Relaxed point defects in CuNbOTe3RbTl (P21/c)

Each is one defect in a periodic cell, named by the atoms that it adds and removes. Nearby atoms may have rearranged, and its site needn't be the most stable one. Unless it was free, the lattice is the bulk crystal's, which may come from another functional.

Sb in place of one Te atom (Cu8Nb8O8Rb8SbTe23Tl8, charge -1), loosely relaxed in r2SCAN:
64
Lattice="-6.2426 0 -8.5562 10.5864 0 -7.5827 0 -15.2747 0" pbc="T T T"
Te 3.924 -3.854 -14.764
O 4.637 -8.033 -14.245
O 2.967 -0.384 -13.963
Te 3.673 -11.509 -13.471
Nb 5.351 -9.417 -13.383
Te 0.742 -6.488 -13.385
Cu 1.889 -4.155 -13.171
Rb 5.158 -0.876 -12.211
Tl 0.343 -9.763 -12.133
Tl 6.065 -5.609 -12.117
Rb 1.356 -14.351 -11.997
Te -1.861 -12.77 -11.011
Cu 4.625 -11.089 -11.036
Te 5.845 -8.785 -10.826
Nb 1.187 -5.852 -10.819
Te 2.845 -3.738 -10.732
Te 6.551 -12.822 -10.553
O 3.554 -14.869 -10.241
O 1.907 -7.221 -9.944
Nb -4.128 -13.467 -9.818
Te -1.108 -5.2 -9.632
Te 2.573 -11.412 -9.47
Nb 4.254 -13.482 -9.37
Te -0.372 -1.142 -9.327
Te 7.298 -5.174 -9.137
Cu 0.804 -3.463 -9.137
Te 8.06 -1.108 -8.853
Rb -4.344 -6.761 -8.654
Cu 9.222 -3.441 -8.658
Tl -3.467 -2.016 -8.563
Rb 4.081 -6.788 -8.153
Tl 4.951 -2.006 -8.081
Tl -0.505 -13.147 -7.976
Rb 0.311 -8.578 -7.991
Tl 7.709 -13.1 -7.543
Cu -4.885 -11.816 -7.477
Rb 8.691 -8.569 -7.481
Te -3.646 -14.113 -7.255
Cu 3.443 -11.81 -7.006
Te -2.972 -10.068 -7.047
Te 4.661 -14.124 -6.804
Nb 0.08 -1.797 -6.772
Te 1.756 -3.881 -6.692
Te 5.448 -10.121 -6.547
Nb 8.504 -1.756 -6.293
O 2.455 -8.021 -6.204
O 0.79 -0.421 -5.894
Te -2.206 -2.46 -5.577
Sb 1.382 -11.457 -5.436
Nb 3.12 -9.44 -5.341
Te -1.433 -6.521 -5.3
Cu -0.276 -4.193 -5.103
Te 6.216 -2.417 -5.099
Tl -1.511 -9.814 -4.139
Tl 3.854 -5.717 -4.058
Rb 2.982 -0.844 -4.133
Rb -0.75 -14.301 -3.936
Cu 2.379 -11.118 -3.039
Te 3.595 -8.79 -2.749
Nb -0.996 -5.855 -2.737
Te 0.677 -3.756 -2.662
O 1.433 -14.864 -2.132
O -0.291 -7.225 -1.85
Te 0.392 -11.428 -1.36

Sb in place of one Te atom (Cu8Nb8O8Rb8SbTe23Tl8, charge +1), loosely relaxed in r2SCAN:
64
Lattice="-6.2426 0 -8.5562 10.5864 0 -7.5827 0 -15.2747 0" pbc="T T T"
Te 3.895 -3.775 -14.8
O 4.644 -8.109 -14.242
O 2.851 -0.286 -14.1
Te 3.796 -11.625 -13.378
Te 0.656 -6.42 -13.417
Nb 5.385 -9.452 -13.342
Cu 1.897 -4.121 -13.173
Rb 5.175 -0.507 -12.522
Rb 1.275 -14.287 -12.079
Tl 6 -5.488 -12.097
Tl 0.635 -9.549 -12.039
Cu 4.669 -11.052 -10.95
Nb 1.164 -5.825 -10.852
Te 5.816 -8.743 -10.786
Te 2.884 -3.772 -10.751
O 3.519 -14.759 -10.444
Te 6.607 -12.755 -10.441
O 1.831 -7.255 -10.024
Nb -4.217 -13.332 -9.92
Te -1.107 -5.121 -9.629
Nb 4.248 -13.486 -9.443
Te -0.393 -1.162 -9.417
Te 2.644 -11.321 -9.317
Cu 0.858 -3.452 -9.172
Te 7.233 -5.235 -9.101
Te 7.853 -1.174 -8.893
Cu 9.102 -3.44 -8.68
Rb -4.374 -6.721 -8.604
Tl -3.57 -1.976 -8.631
Rb 3.977 -6.916 -8.133
Tl 4.948 -2.365 -8.073
Rb 0.182 -8.461 -8.036
Tl 0.378 -13.638 -7.736
Te -3.289 -14.002 -7.526
Tl 7.678 -13.228 -7.421
Cu -4.707 -11.831 -7.383
Rb 8.679 -8.449 -7.424
Cu 3.64 -11.938 -6.95
Te 4.589 -14.352 -6.933
Nb -0.01 -1.87 -6.856
Te -2.856 -10.07 -6.849
Te 1.697 -3.92 -6.708
Te 5.637 -10.235 -6.463
O 2.4 -8.522 -6.309
Nb 8.412 -1.733 -6.33
O 0.658 -0.402 -6.044
Te -2.322 -2.511 -5.679
Nb 3.314 -9.633 -5.28
Te -1.522 -6.52 -5.286
Cu -0.373 -4.203 -5.144
Sb 1.976 -12.068 -4.987
Te 6.182 -2.403 -5.019
Rb 2.812 -0.933 -4.145
Tl 3.924 -5.314 -4.036
Rb -0.972 -14.548 -3.911
Tl -1.719 -9.663 -3.854
Te 4.101 -12.686 -3.02
Cu 2.339 -10.742 -2.762
Te 3.658 -8.557 -2.835
Nb -1.049 -5.844 -2.732
Te 0.557 -3.701 -2.698
O 1.209 -14.715 -2.124
O -0.302 -7.2 -1.857
Te 0.427 -11.199 -1.138

Sb in place of one Te atom (Cu8Nb8O8Rb8SbTe23Tl8, atomic moments summing to 0.5 μB), relaxed in r2SCAN:
64
Lattice="-6.2426 0 -8.5562 10.5864 0 -7.5827 0 -15.2747 0" pbc="T T T"
Te 3.915 -3.855 -14.79
O 4.683 -8.039 -14.23
O 2.949 -0.388 -13.99
Te 3.72 -11.508 -13.426
Nb 5.401 -9.423 -13.373
Te 0.714 -6.465 -13.397
Cu 1.892 -4.147 -13.183
Rb 5.141 -0.873 -12.229
Tl 0.46 -9.669 -12.112
Tl 6.076 -5.571 -12.141
Rb 1.333 -14.374 -12.034
Te -1.909 -12.781 -11.098
Cu 4.676 -11.077 -10.989
Te 5.92 -8.796 -10.817
Nb 1.182 -5.825 -10.837
Te 2.851 -3.726 -10.749
Te 6.556 -12.85 -10.508
O 3.516 -14.843 -10.278
O 1.895 -7.205 -9.971
Nb -4.167 -13.465 -9.851
Te -1.11 -5.158 -9.645
Nb 4.23 -13.488 -9.374
Te 2.607 -11.362 -9.425
Te -0.41 -1.122 -9.351
Te 7.285 -5.176 -9.154
Cu 0.81 -3.427 -9.168
Te 8.016 -1.113 -8.868
Cu 9.197 -3.435 -8.675
Rb -4.346 -6.714 -8.642
Tl -3.501 -2.056 -8.568
Rb 4.066 -6.833 -8.162
Tl -0.536 -13.189 -8.07
Tl 4.938 -2.083 -8.103
Rb 0.268 -8.52 -8.04
Tl 7.665 -13.145 -7.483
Rb 8.716 -8.515 -7.455
Cu -4.836 -11.826 -7.443
Te -3.642 -14.134 -7.303
Cu 3.476 -11.81 -6.976
Te -2.911 -10.09 -7.017
Te 4.586 -14.163 -6.812
Nb 0.056 -1.8 -6.799
Te 1.749 -3.873 -6.725
Te 5.506 -10.131 -6.522
Nb 8.485 -1.764 -6.314
O 2.417 -8.195 -6.229
O 0.758 -0.425 -5.917
Te -2.219 -2.474 -5.593
Sb 1.556 -11.666 -5.277
Nb 3.207 -9.489 -5.301
Te -1.435 -6.517 -5.311
Cu -0.271 -4.189 -5.115
Te 6.199 -2.425 -5.113
Tl -1.576 -9.751 -4.068
Tl 3.89 -5.537 -4.053
Rb 2.931 -0.939 -4.12
Rb -0.836 -14.401 -3.94
Cu 2.433 -11.013 -2.865
Te 3.638 -8.705 -2.757
Nb -1.002 -5.847 -2.746
Te 0.66 -3.745 -2.67
O 1.364 -14.849 -2.157
O -0.291 -7.212 -1.856
Te 0.399 -11.382 -1.304
